Relaxed structures from a DFT study of interstitial Au in Ta2O5 (C2/c)

They can include metastable forms and reference structures, such as a clean host or a free molecule. Learned potentials proposed many of the starting structures, and made any amorphous part.

A periodic cell (AuO120Ta48, charge +1), relaxed in r2SCAN:
169
Lattice="-12.8228 0 -0.0563 -3.7247 7.3006 -10.7666 -3.7247 -7.3006 -10.7666" pbc="T T T"
O -17.799 -0.348 -20.891
O -7.788 0.493 -20.186
O -10.571 -0.349 -19.536
O -13.043 0.254 -18.946
O -16.008 -0.277 -18.783
O -12.063 -2.087 -18.168
O -18.487 0.344 -18.205
Ta -10.215 -1.191 -17.599
Ta -16.66 1.225 -17.619
O -8.445 -0.489 -17.505
O -14.859 1.903 -17.534
Ta -6.672 -1.206 -17.414
Ta -13.058 1.265 -17.368
O -17.659 -2.096 -16.884
O -17.651 2.78 -16.884
O -11.226 0.351 -16.838
O -7.348 -2.701 -16.298
O -13.746 -0.264 -16.305
O -7.34 2.161 -16.303
O -16.645 0.257 -16.058
O -10.225 -2.148 -16.018
O -10.203 2.701 -15.984
O -12.748 -2.778 -15.492
O -6.326 -0.35 -15.467
O -12.725 2.092 -15.477
Ta -10.898 -3.642 -14.926
Ta -17.319 -1.241 -14.932
Ta -10.878 1.179 -14.89
O -15.527 2.931 -14.854
Ta -17.301 3.642 -14.939
O -9.13 -4.363 -14.836
O -15.543 -1.949 -14.845
O -9.11 0.473 -14.809
Ta -13.757 3.654 -14.752
Ta -7.356 -3.658 -14.726
Ta -13.771 -1.24 -14.745
Ta -7.337 1.198 -14.738
O -11.917 -0.35 -14.165
O -5.503 2.091 -14.152
O -11.916 4.519 -14.166
O -5.512 -2.779 -14.14
O -14.456 -4.597 -13.66
O -8.014 -2.151 -13.612
O -14.432 0.265 -13.636
O -8.021 2.698 -13.623
O -14.436 5.14 -13.641
O -17.313 -0.259 -13.372
O -17.314 4.594 -13.361
O -17.327 -5.138 -13.349
O -10.909 -2.7 -13.342
O -10.892 2.144 -13.321
O -7.008 -4.513 -12.777
O -13.421 -2.086 -12.807
O -6.991 0.359 -12.782
O -13.408 2.77 -12.817
O -7.005 5.205 -12.772
Ta -11.597 -6.018 -12.33
O -9.779 -5.363 -12.276
Ta -5.169 -3.621 -12.189
O -16.224 -2.909 -12.164
Ta -11.571 -1.188 -12.232
Ta -5.147 1.265 -12.22
O -16.198 1.961 -12.173
Ta -11.57 3.648 -12.227
Ta -5.169 6.094 -12.189
Ta -8.006 -6.065 -12.059
Ta -14.454 -3.629 -12.093
Ta -8.009 -1.172 -12.052
O -9.795 -0.487 -12.131
Ta -14.426 1.239 -12.074
Ta -8.029 3.658 -12.056
O -9.802 4.378 -12.128
Ta -14.442 6.099 -12.063
O -12.633 -4.508 -11.53
O -6.175 -2.067 -11.454
O -12.588 0.348 -11.484
O -6.181 2.786 -11.466
O -12.644 5.142 -11.481
O -15.112 -5.128 -10.959
O -15.104 -0.257 -10.951
O -8.672 -2.695 -10.944
O -8.689 2.166 -10.923
O -15.13 4.599 -10.94
O -8.698 7.06 -10.882
O -11.584 -2.166 -10.665
O -5.171 -4.59 -10.621
O -5.137 0.305 -10.633
O -11.571 2.704 -10.643
O -5.17 5.132 -10.618
O -7.673 -5.187 -10.094
O -14.096 -2.765 -10.122
O -7.663 -0.329 -10.096
O -14.087 2.088 -10.124
O -7.677 4.512 -10.096
Au -10.698 -5.894 -9.728
Ta -5.833 -6.096 -9.507
Ta -12.314 -3.605 -9.541
Ta -5.795 -1.166 -9.53
Ta -12.244 1.203 -9.533
Ta -5.835 3.623 -9.51
Ta -12.289 5.951 -9.531
Ta -15.11 -6.097 -9.39
O -4.049 -1.929 -9.422
Ta -15.108 -1.201 -9.371
O -10.469 0.495 -9.442
O -4.073 2.892 -9.42
Ta -15.134 3.605 -9.387
O -10.467 5.366 -9.41
Ta -8.518 -3.544 -9.328
Ta -8.695 1.205 -9.35
Ta -8.666 6.023 -9.34
O -10.405 -4.006 -9.136
O -13.313 -5.185 -8.786
O -6.782 -2.754 -8.76
O -13.271 -0.331 -8.796
O -6.858 2.098 -8.774
O -13.275 4.466 -8.796
O -9.239 -2.025 -8.255
O -2.968 -4.598 -8.216
O -2.965 0.29 -8.21
O -9.367 2.72 -8.245
O -2.945 5.123 -8.214
O -12.337 -2.677 -7.958
O -12.25 2.153 -7.953
O -5.835 -5.131 -7.934
O -5.827 -0.236 -7.945
O -5.835 4.598 -7.943
O -8.316 -4.501 -7.379
O -14.782 -2.062 -7.427
O -8.344 0.397 -7.386
O -14.767 2.777 -7.426
Ta -6.48 -3.641 -6.78
Ta -12.929 -1.167 -6.834
O -11.144 -0.488 -6.763
Ta -6.511 1.254 -6.816
Ta -12.927 3.641 -6.824
O -11.156 4.373 -6.759
O -4.714 -2.917 -6.716
O -4.733 1.964 -6.725
Ta -9.377 3.672 -6.668
Ta -2.942 -3.627 -6.65
Ta -9.356 -1.161 -6.65
Ta -2.971 1.243 -6.629
O -7.507 -2.085 -6.084
O -13.95 0.363 -6.105
O -7.531 2.797 -6.083
O -10.019 -2.704 -5.572
O -10.045 2.162 -5.566
O -3.626 -0.27 -5.521
O -12.922 -2.15 -5.275
O -6.501 0.268 -5.264
O -12.92 2.7 -5.253
O -2.599 -2.787 -4.695
O -9.018 -0.337 -4.72
O -2.616 2.09 -4.682
Ta -7.164 -1.249 -4.157
O -11.836 0.475 -4.085
Ta -13.613 1.195 -4.148
O -5.394 -1.959 -4.047
Ta -3.619 -1.254 -3.962
Ta -10.075 1.187 -4.002
O -1.787 -0.357 -3.369
O -8.212 2.094 -3.412
O -4.277 0.25 -2.84
O -7.174 -0.245 -2.625
O -9.704 0.349 -2.062
O -12.49 -0.496 -1.388
O -2.458 0.346 -0.687
O -7.864 0.002 -0.106

A periodic cell (AuO120Ta48, charge +2, atomic moments summing to 0.9 μB), relaxed in r2SCAN:
169
Lattice="-12.8228 0 -0.0563 -3.7247 7.3006 -10.7666 -3.7247 -7.3006 -10.7666" pbc="T T T"
O -17.815 -0.374 -20.893
O -7.783 0.515 -20.188
O -10.586 -0.369 -19.537
O -13.083 0.267 -19.019
O -15.977 -0.258 -18.748
O -12.079 -2.081 -18.165
O -18.473 0.337 -18.19
Ta -10.232 -1.216 -17.574
Ta -16.603 1.258 -17.616
O -8.461 -0.485 -17.498
Ta -13.064 1.235 -17.454
O -14.843 1.958 -17.53
Ta -6.701 -1.224 -17.383
O -17.672 -2.08 -16.873
O -11.247 0.346 -16.863
O -17.635 2.782 -16.852
O -7.383 -2.72 -16.319
O -13.766 -0.258 -16.34
O -7.342 2.179 -16.257
O -16.628 0.276 -16.05
O -10.236 -2.159 -15.999
O -10.221 2.695 -16.046
O -12.757 -2.765 -15.479
O -6.334 -0.347 -15.463
O -12.726 2.086 -15.503
Ta -10.938 -3.656 -14.891
Ta -17.307 -1.207 -14.947
Ta -10.897 1.197 -14.91
Ta -17.27 3.609 -14.905
O -9.164 -4.39 -14.827
O -15.539 -1.932 -14.822
Ta -13.767 -1.199 -14.765
O -9.125 0.483 -14.816
O -15.509 2.903 -14.835
Ta -13.734 3.629 -14.777
Ta -7.407 -3.687 -14.745
Ta -7.357 1.188 -14.701
O -5.531 -2.776 -14.163
O -11.918 -0.338 -14.172
O -11.914 4.525 -14.181
O -5.5 2.089 -14.132
O -14.435 5.133 -13.671
O -14.435 -4.607 -13.629
O -8.031 -2.162 -13.634
O -14.424 0.289 -13.639
O -8.019 2.699 -13.601
O -17.309 -5.123 -13.398
O -17.322 -0.268 -13.361
O -10.917 -2.692 -13.327
O -10.897 2.175 -13.348
O -17.3 4.587 -13.346
O -7.044 -4.52 -12.815
O -13.412 -2.072 -12.816
O -7.001 0.346 -12.772
O -13.402 2.793 -12.812
O -6.998 5.215 -12.784
Ta -5.246 -3.616 -12.313
Ta -11.58 -6.099 -12.23
Ta -11.549 -1.173 -12.211
Ta -5.154 1.253 -12.195
O -16.201 1.952 -12.158
Ta -11.555 3.689 -12.245
Ta -5.155 6.093 -12.194
O -9.817 -5.362 -12.131
Ta -14.339 -3.615 -12.108
O -16.22 -2.969 -12.118
Ta -8.023 -1.202 -12.063
O -9.785 -0.466 -12.14
Ta -14.418 1.267 -12.077
O -9.788 4.394 -12.141
Ta -14.437 6.072 -12.1
Ta -8.053 -6.081 -12.021
Ta -8.013 3.677 -12.042
O -12.62 -4.534 -11.489
O -6.171 -2.072 -11.46
O -12.59 0.357 -11.478
O -6.179 2.79 -11.455
O -12.588 5.217 -11.491
O -15.097 -0.254 -10.959
O -15.1 4.593 -10.96
O -8.672 -2.701 -10.941
O -8.7 2.187 -10.917
O -8.723 7.014 -10.93
O -15.129 -5.095 -10.841
O -5.319 -4.701 -10.774
O -11.521 -2.171 -10.667
O -11.559 2.729 -10.659
O -11.59 -7.042 -10.649
O -5.182 0.306 -10.614
O -5.161 5.145 -10.613
O -7.714 -5.242 -10.09
O -13.969 -2.695 -10.145
O -7.711 -0.321 -10.091
O -14.08 2.102 -10.121
O -7.671 4.527 -10.091
Au -3.568 -3.606 -9.786
Ta -12.221 1.258 -9.551
Ta -5.883 -6.16 -9.521
O -10.463 -4.37 -9.455
Ta -12.24 -3.648 -9.523
Ta -5.96 -1.132 -9.497
Ta -5.831 3.638 -9.506
Ta -12.22 6.04 -9.533
Ta -8.697 -3.664 -9.366
O -10.472 0.504 -9.443
O -4.057 2.932 -9.409
Ta -15.108 3.641 -9.379
O -10.466 5.321 -9.434
Ta -8.701 6.047 -9.355
Ta -15.061 -6.251 -9.299
O -4.091 -1.705 -9.26
Ta -14.998 -1.105 -9.344
Ta -8.718 1.257 -9.332
O -13.271 -5.206 -8.787
O -6.839 -2.765 -8.788
O -13.24 -0.317 -8.782
O -6.869 2.11 -8.76
O -13.266 4.528 -8.801
O -9.349 -2.154 -8.255
O -2.913 0.357 -8.216
O -9.393 2.737 -8.233
O -2.948 5.162 -8.218
O -2.939 -4.675 -8.071
O -5.83 -5.109 -8.003
O -12.231 -2.692 -7.953
O -12.243 2.19 -7.967
O -5.896 -0.228 -7.909
O -5.838 4.596 -7.929
O -8.331 -4.514 -7.421
O -14.745 -2.082 -7.424
O -8.366 0.377 -7.395
O -14.764 2.809 -7.422
Ta -6.505 -3.632 -6.836
Ta -12.898 -1.2 -6.814
Ta -6.529 1.282 -6.796
Ta -12.928 3.679 -6.843
O -4.711 -2.93 -6.739
Ta -9.355 -1.191 -6.684
O -11.131 -0.485 -6.748
O -4.739 1.96 -6.716
Ta -9.392 3.697 -6.652
O -11.158 4.408 -6.745
Ta -2.963 1.273 -6.614
Ta -2.937 -3.572 -6.504
O -7.508 -2.08 -6.097
O -13.931 0.348 -6.111
O -7.551 2.809 -6.076
O -10.019 -2.707 -5.575
O -3.614 -0.267 -5.53
O -10.045 2.176 -5.547
O -12.905 -2.166 -5.253
O -12.922 2.703 -5.285
O -6.519 0.293 -5.239
O -2.592 -2.772 -4.667
O -9.017 -0.352 -4.728
O -2.617 2.095 -4.691
Ta -7.161 -1.234 -4.156
Ta -13.575 1.185 -4.183
O -5.391 -1.94 -4.057
O -11.807 0.481 -4.076
Ta -10.027 1.176 -4.002
Ta -3.629 -1.196 -3.936
O -1.784 -0.342 -3.369
O -8.214 2.086 -3.395
O -4.319 0.28 -2.847
O -7.184 -0.28 -2.572
O -9.701 0.339 -2.038
O -12.479 -0.491 -1.391
O -2.497 0.306 -0.698

A periodic cell (AuO120Ta48, charge +4, atomic moments summing to 0.9 μB), relaxed in r2SCAN:
169
Lattice="-12.8228 0 -0.0563 -3.7247 7.3006 -10.7666 -3.7247 -7.3006 -10.7666" pbc="T T T"
O -17.83 -0.38 -20.907
O -7.777 0.506 -20.176
Ta -18.781 0.974 -20.009
O -10.583 -0.377 -19.524
O -13.079 0.261 -19.026
O -16.02 -0.251 -18.757
O -12.081 -2.093 -18.159
O -18.521 0.374 -18.169
Ta -10.23 -1.235 -17.56
Ta -16.584 1.271 -17.611
O -8.465 -0.498 -17.484
Ta -13.049 1.226 -17.46
O -14.834 1.962 -17.536
Ta -6.716 -1.253 -17.359
O -17.68 -2.084 -16.867
O -11.252 0.331 -16.856
O -17.647 2.787 -16.883
O -13.782 -0.266 -16.358
O -7.406 -2.746 -16.314
O -7.326 2.155 -16.31
O -10.237 -2.172 -15.979
O -16.625 0.279 -16.049
O -10.222 2.688 -16.034
O -12.765 -2.774 -15.478
O -6.34 -0.36 -15.459
O -12.725 2.067 -15.502
Ta -17.302 -1.196 -14.951
Ta -10.961 -3.658 -14.88
Ta -10.893 1.191 -14.906
Ta -17.27 3.599 -14.901
O -9.181 -4.406 -14.8
O -15.546 -1.944 -14.796
Ta -13.78 -1.19 -14.78
O -9.118 0.482 -14.811
O -15.513 2.891 -14.844
Ta -13.734 3.611 -14.788
Ta -7.445 -3.688 -14.73
Ta -7.352 1.198 -14.717
O -11.922 -0.355 -14.155
O -11.911 4.511 -14.186
O -5.518 -2.782 -14.139
O -5.498 2.077 -14.139
O -14.472 -4.605 -13.687
O -14.438 5.122 -13.692
O -8.03 -2.172 -13.621
O -14.422 0.288 -13.644
O -8.005 2.705 -13.621
O -17.295 -5.126 -13.365
O -17.323 -0.278 -13.357
O -10.939 -2.706 -13.305
O -10.898 2.161 -13.34
O -17.307 4.585 -13.349
O -7.035 -4.527 -12.767
O -13.432 -2.079 -12.832
O -7.005 0.342 -12.775
O -13.402 2.793 -12.815
O -6.996 5.217 -12.776
Ta -11.571 -6.152 -12.252
Ta -5.324 -3.647 -12.343
Ta -11.549 3.692 -12.259
Ta -14.254 -3.657 -12.179
Ta -11.557 -1.16 -12.214
Ta -5.151 1.238 -12.186
O -16.205 1.947 -12.162
Ta -5.151 6.092 -12.184
O -9.824 -5.373 -12.112
Ta -8.014 -1.196 -12.051
O -9.794 -0.486 -12.104
Ta -14.417 1.272 -12.083
O -9.781 4.385 -12.142
Ta -14.442 6.049 -12.119
Ta -8.078 -6.129 -11.976
O -16.218 -3.014 -11.955
Ta -8.005 3.662 -12.044
O -12.645 -4.547 -11.499
O -6.173 -2.083 -11.466
O -12.591 0.362 -11.478
O -6.174 2.774 -11.45
O -12.588 5.217 -11.49
O -15.1 -0.243 -10.951
O -15.101 4.584 -10.966
O -15.159 -5.131 -10.851
O -8.677 -2.71 -10.939
O -8.689 2.165 -10.928
O -8.715 6.985 -10.917
O -5.247 -4.607 -10.653
O -11.665 -2.183 -10.661
O -11.549 2.743 -10.655
O -11.602 -7.05 -10.647
O -5.14 0.264 -10.61
O -5.167 5.143 -10.606
O -7.682 -5.242 -10.088
O -14.105 -2.73 -10.106
O -7.681 -0.346 -10.082
O -14.08 2.101 -10.117
O -7.673 4.509 -10.085
Au -16.195 -3.649 -10.02
Ta -12.199 1.285 -9.563
Ta -5.883 -6.173 -9.494
Ta -12.233 -3.672 -9.495
Ta -5.934 -1.155 -9.496
Ta -5.826 3.63 -9.501
Ta -12.216 6.024 -9.534
O -10.471 -4.372 -9.445
Ta -8.688 -3.659 -9.363
O -10.467 0.494 -9.443
O -4.053 2.929 -9.402
Ta -15.105 3.639 -9.381
O -10.467 5.311 -9.416
O -4.059 -1.899 -9.294
Ta -15.014 -0.982 -9.285
Ta -8.709 1.247 -9.335
Ta -8.697 6.012 -9.323
O -13.305 -5.213 -8.789
O -6.838 -2.777 -8.785
O -13.248 -0.308 -8.777
O -6.859 2.09 -8.759
O -13.266 4.524 -8.796
O -9.357 -2.161 -8.269
O -3.016 -4.557 -8.222
O -3.016 0.372 -8.205
O -9.384 2.722 -8.236
O -2.936 5.172 -8.215
O -5.826 -5.134 -7.972
O -12.246 2.184 -7.958
O -12.251 -2.697 -7.949
O -5.843 -0.249 -7.917
O -5.842 4.584 -7.919
O -8.328 -4.52 -7.423
O -14.761 -2.064 -7.421
O -8.347 0.351 -7.402
O -14.771 2.796 -7.414
Ta -6.499 -3.649 -6.833
Ta -12.906 -1.198 -6.796
Ta -6.54 1.264 -6.801
Ta -12.93 3.669 -6.836
O -4.71 -2.93 -6.725
Ta -9.361 -1.211 -6.691
O -11.132 -0.496 -6.745
O -4.751 1.969 -6.689
O -11.16 4.395 -6.736
Ta -2.986 1.303 -6.559
Ta -9.398 3.674 -6.647
Ta -2.941 -3.558 -6.496
O -7.508 -2.093 -6.098
O -13.939 0.35 -6.1
O -7.55 2.79 -6.067
O -10.015 -2.727 -5.589
O -10.045 2.146 -5.56
O -3.617 -0.263 -5.519
O -12.936 2.702 -5.267
O -12.911 -2.172 -5.248
O -6.519 0.274 -5.243
O -2.604 -2.773 -4.686
O -9.015 -0.375 -4.737
O -2.631 2.098 -4.667
Ta -7.146 -1.266 -4.179
Ta -13.563 1.182 -4.169
O -5.382 -1.954 -4.053
O -11.812 0.462 -4.076
Ta -10.019 1.134 -4.022
Ta -3.626 -1.189 -3.919
O -1.786 -0.337 -3.36
O -8.236 2.074 -3.389
O -4.319 0.285 -2.835
O -7.18 -0.304 -2.577
O -9.713 0.335 -2.045
O -12.477 -0.499 -1.394
O -2.466 0.342 -0.68

A periodic cell (AuO120Ta48, charge +5), relaxed in r2SCAN:
169
Lattice="-12.8228 0 -0.0563 -3.7247 7.3006 -10.7666 -3.7247 -7.3006 -10.7666" pbc="T T T"
O -17.835 -0.386 -20.921
O -7.778 0.502 -20.186
Ta -18.783 0.949 -20.009
O -10.57 -0.371 -19.519
O -13.072 0.266 -19.037
O -16.034 -0.252 -18.765
O -12.085 -2.094 -18.163
O -18.537 0.379 -18.175
Ta -10.229 -1.243 -17.551
Ta -16.582 1.279 -17.627
O -14.836 1.966 -17.553
O -8.469 -0.499 -17.481
Ta -13.047 1.226 -17.466
Ta -6.722 -1.259 -17.361
O -17.689 -2.082 -16.868
O -11.258 0.324 -16.855
O -17.658 2.788 -16.907
O -13.794 -0.267 -16.376
O -7.421 -2.75 -16.319
O -7.334 2.152 -16.335
O -16.622 0.296 -16.055
O -10.239 -2.176 -15.969
O -10.227 2.689 -16.027
O -12.775 -2.776 -15.483
O -6.344 -0.359 -15.466
O -12.731 2.059 -15.506
Ta -17.298 -1.168 -14.971
Ta -10.983 -3.659 -14.881
Ta -10.897 1.189 -14.907
O -15.523 2.888 -14.856
Ta -17.277 3.602 -14.909
O -9.2 -4.416 -14.795
O -15.555 -1.944 -14.805
Ta -13.795 -1.184 -14.795
O -9.123 0.48 -14.811
Ta -13.743 3.604 -14.796
Ta -7.48 -3.686 -14.736
Ta -7.359 1.207 -14.732
O -5.506 2.079 -14.151
O -11.914 4.504 -14.192
O -5.506 -2.778 -14.13
O -11.931 -0.366 -14.147
O -14.494 -4.607 -13.738
O -14.43 0.29 -13.656
O -14.444 5.118 -13.707
O -8.033 -2.174 -13.625
O -8.007 2.711 -13.632
O -17.332 -0.274 -13.365
O -17.314 4.589 -13.359
O -17.312 -5.144 -13.344
O -10.963 -2.723 -13.293
O -10.904 2.151 -13.336
O -13.458 -2.085 -12.851
O -7.018 0.342 -12.782
O -13.41 2.793 -12.82
O -7 5.225 -12.776
O -7.033 -4.52 -12.75
Ta -5.351 -3.635 -12.393
Ta -11.567 -6.172 -12.267
Ta -11.554 3.69 -12.267
Ta -14.243 -3.682 -12.233
Ta -11.587 -1.161 -12.224
Ta -5.159 1.242 -12.193
O -16.216 1.949 -12.17
Ta -5.151 6.098 -12.187
O -9.824 -5.381 -12.102
Ta -8.025 -1.187 -12.056
O -9.82 -0.513 -12.09
Ta -14.429 1.273 -12.09
O -9.787 4.383 -12.149
Ta -14.444 6.039 -12.131
Ta -8.08 -6.142 -11.97
O -16.217 -3.024 -11.989
Ta -8.011 3.662 -12.049
O -12.662 -4.555 -11.506
O -6.189 -2.089 -11.474
O -12.597 0.368 -11.486
O -6.18 2.775 -11.455
O -12.592 5.216 -11.496
O -15.1 -0.242 -10.955
O -15.105 4.581 -10.974
O -15.176 -5.155 -10.893
O -8.687 -2.713 -10.947
O -8.693 2.161 -10.937
O -8.692 6.988 -10.906
O -11.608 -7.053 -10.653
O -11.809 -2.195 -10.665
O -11.556 2.749 -10.652
O -5.142 0.258 -10.621
O -5.179 5.15 -10.61
O -5.105 -4.479 -10.539
O -7.617 -5.208 -10.106
Au -16.169 -3.658 -10.089
O -14.327 -2.808 -10.075
O -7.686 -0.353 -10.091
O -14.089 2.1 -10.119
O -7.68 4.508 -10.088
Ta -12.204 1.291 -9.572
Ta -5.885 -6.181 -9.481
Ta -12.222 -3.706 -9.503
Ta -5.943 -1.155 -9.51
Ta -5.833 3.631 -9.504
Ta -12.222 6.017 -9.539
O -10.473 -4.373 -9.442
Ta -8.673 -3.644 -9.365
O -10.476 0.492 -9.448
O -4.061 2.934 -9.407
Ta -15.112 3.639 -9.388
O -10.468 5.311 -9.421
O -4.061 -1.933 -9.334
Ta -15.053 -0.918 -9.258
Ta -8.72 1.25 -9.339
Ta -8.702 5.999 -9.31
O -13.317 -5.229 -8.807
O -6.85 -2.777 -8.785
O -13.266 -0.314 -8.788
O -6.866 2.087 -8.765
O -13.271 4.522 -8.798
O -3.031 -4.542 -8.277
O -9.369 -2.162 -8.286
O -3.071 0.41 -8.207
O -9.392 2.724 -8.245
O -2.94 5.178 -8.222
O -5.827 -5.147 -7.955
O -12.292 -2.706 -7.974
O -12.26 2.175 -7.957
O -5.839 -0.252 -7.931
O -5.85 4.583 -7.919
O -8.328 -4.523 -7.43
O -14.791 -2.044 -7.43
O -8.352 0.343 -7.412
O -14.782 2.8 -7.412
Ta -6.5 -3.658 -6.832
Ta -12.919 -1.196 -6.807
O -11.141 -0.511 -6.754
Ta -6.552 1.258 -6.808
Ta -12.939 3.663 -6.836
O -4.714 -2.93 -6.739
Ta -9.369 -1.22 -6.698
O -4.766 1.978 -6.675
O -11.168 4.387 -6.738
Ta -9.408 3.665 -6.649
Ta -2.947 -3.554 -6.511
Ta -3.003 1.326 -6.533
O -7.513 -2.099 -6.105
O -13.948 0.351 -6.1
O -7.557 2.785 -6.069
O -10.018 -2.739 -5.601
O -10.047 2.13 -5.576
O -3.623 -0.256 -5.518
O -12.923 -2.178 -5.264
O -6.528 0.265 -5.253
O -12.949 2.704 -5.259
O -2.616 -2.773 -4.707
O -9.019 -0.39 -4.748
O -2.645 2.106 -4.658
Ta -7.145 -1.28 -4.193
Ta -13.561 1.177 -4.168
O -5.38 -1.956 -4.058
O -11.817 0.451 -4.081
Ta -10.019 1.114 -4.04
Ta -3.627 -1.188 -3.921
O -1.79 -0.338 -3.365
O -8.25 2.067 -3.394
O -4.314 0.291 -2.836
O -7.179 -0.312 -2.587
O -9.72 0.334 -2.056
O -12.477 -0.502 -1.401
O -2.431 0.389 -0.677

A periodic cell (AuO50Ta20, charge +4, net moment 1 μB), relaxed in HSE06:
71
Lattice="6.4114 -7.3006 0.0282 -7.7548 -2.4335 5.341 -5.068 -7.3006 -5.3974" pbc="T T T"
Ta -0.797 -13.444 -4.105
O -5.39 -6.772 -4.062
Ta -3.59 -10.896 -4.005
Ta -3.581 -6.316 -3.846
O -1.791 -14.952 -3.375
O -1.756 -10.069 -3.396
O 2.059 -11.846 -2.883
O -4.249 -9.427 -2.882
O -0.771 -12.409 -2.595
O -7.18 -10.029 -2.6
O -0.811 -7.529 -2.603
O -3.258 -11.815 -2.076
O 3.141 -9.373 -2.015
O -3.305 -6.933 -2.016
Ta -7.809 -8.567 -1.499
Ta -1.399 -6.016 -1.458
Ta -4.09 -13.375 -1.411
Ta -1.4 -10.924 -1.44
O -6.064 -7.835 -1.381
O 0.372 -10.237 -1.326
Ta -4.305 -8.567 -1.255
O 0.354 -5.338 -1.327
O -6.06 -12.773 -1.176
Ta 2.148 -10.864 -1.163
Ta 2.097 -6.076 -1.155
O -8.845 -11.819 -0.754
O -2.501 -14.286 -0.737
O -2.442 -9.39 -0.706
O 3.971 -6.957 -0.671
O -2.441 -4.503 -0.711
O -4.968 -10.037 -0.181
O -4.943 -5.156 -0.246
O 1.481 -2.716 -0.197
O -5.005 -14.856 -0.078
O 1.463 -7.592 -0.15
O -7.909 -14.326 0.063
O -1.52 -11.93 0.089
O -7.855 -9.482 0.092
O -1.421 -7 0.099
O -1.419 -2.162 0.142
O -10.367 -10.114 0.6
O -3.943 -7.651 0.639
O -3.943 -2.785 0.631
Au -6.026 -13.395 0.72
O -3.967 -12.476 0.651
O 2.478 -5.207 0.674
Ta -8.546 -10.94 1.2
Ta -2.048 -8.465 1.183
Ta -8.527 -6.102 1.243
Ta -2.03 -3.677 1.218
O -0.318 -9.246 1.309
O -6.764 -6.806 1.255
Ta -5.006 -6.121 1.303
O -6.716 -11.666 1.413
Ta 1.44 -8.57 1.429
O -0.289 -4.363 1.384
Ta -4.851 -10.726 1.521
O -3.1 -10.036 1.999
O -9.584 -7.636 1.963
O -3.101 -5.213 1.959
O -5.609 -4.621 2.44
O -5.683 -9.37 2.51
O 0.754 -7.024 2.479
O -2.072 -7.543 2.773
O -8.527 -5.12 2.773
O -4.622 -6.958 3.318
O -4.625 -2.095 3.307
Ta -2.933 -6.093 3.76
Ta -2.726 -10.922 3.96
O -0.966 -10.249 4.017
Ta -5.614 -3.674 3.993

A periodic cell (AuO50Ta20, charge +2, net moment 1 μB), relaxed in HSE06:
71
Lattice="6.4114 -7.3006 0.0282 -7.7548 -2.4335 5.341 -5.068 -7.3006 -5.3974" pbc="T T T"
Ta -0.821 -13.456 -4.13
O -5.411 -6.773 -4.066
Ta -3.604 -10.946 -3.991
Ta -3.613 -6.226 -3.88
O -1.804 -14.962 -3.373
O -1.773 -10.074 -3.402
O -4.27 -9.469 -2.855
O 2.108 -11.966 -2.702
O -0.773 -12.403 -2.629
O -7.195 -10.022 -2.576
O -0.846 -7.529 -2.569
O -3.261 -11.831 -2.044
O 3.152 -9.413 -2.005
O -3.3 -6.966 -2.019
Ta -7.848 -8.537 -1.475
Ta -1.416 -10.946 -1.434
O 0.359 -10.236 -1.35
O -6.077 -7.84 -1.383
Ta -1.426 -6.022 -1.432
Ta -4.196 -13.355 -1.323
O -6.085 -12.738 -1.314
Ta -4.308 -8.539 -1.276
O 0.343 -5.371 -1.339
Ta 2.11 -6.077 -1.221
Ta 2.124 -10.881 -1.13
O -2.495 -14.279 -0.72
O -8.86 -11.827 -0.731
O -2.452 -9.415 -0.702
O 3.93 -7.017 -0.667
O -2.443 -4.511 -0.667
O -4.966 -10.031 -0.172
O -4.952 -5.134 -0.161
O 1.468 -2.718 -0.16
O -4.984 -14.83 -0.055
O -8.011 -14.448 -0.054
O 1.437 -7.586 -0.135
O -1.392 -11.939 0.085
O -7.9 -9.457 0.1
O -1.442 -7.023 0.108
O -1.432 -2.179 0.152
O -3.835 -12.438 0.625
O -10.397 -10.097 0.624
O -3.956 -7.663 0.637
O 2.43 -5.238 0.694
O -3.95 -2.776 0.674
Au -6.243 -13.357 0.91
Ta -8.602 -10.917 1.224
Ta -2.084 -8.504 1.199
Ta -8.541 -6.096 1.227
O -0.333 -9.243 1.326
O -6.767 -6.824 1.263
Ta -2.067 -3.682 1.257
Ta 1.421 -8.535 1.436
Ta -5.013 -6.148 1.362
O -0.313 -4.369 1.376
O -6.757 -11.467 1.47
Ta -4.846 -10.853 1.456
O -3.107 -10.061 2.003
O -9.571 -7.628 1.976
O -3.131 -5.215 1.972
O -5.6 -9.411 2.522
O -5.642 -4.629 2.484
O 0.765 -7.042 2.554
O -2.107 -7.554 2.758
O -8.512 -5.133 2.777
O -4.649 -6.957 3.303
O -4.638 -2.107 3.333
Ta -2.868 -6.073 3.811
Ta -2.756 -10.958 3.96
O -0.992 -10.261 4.027
Ta -5.634 -3.669 4.023
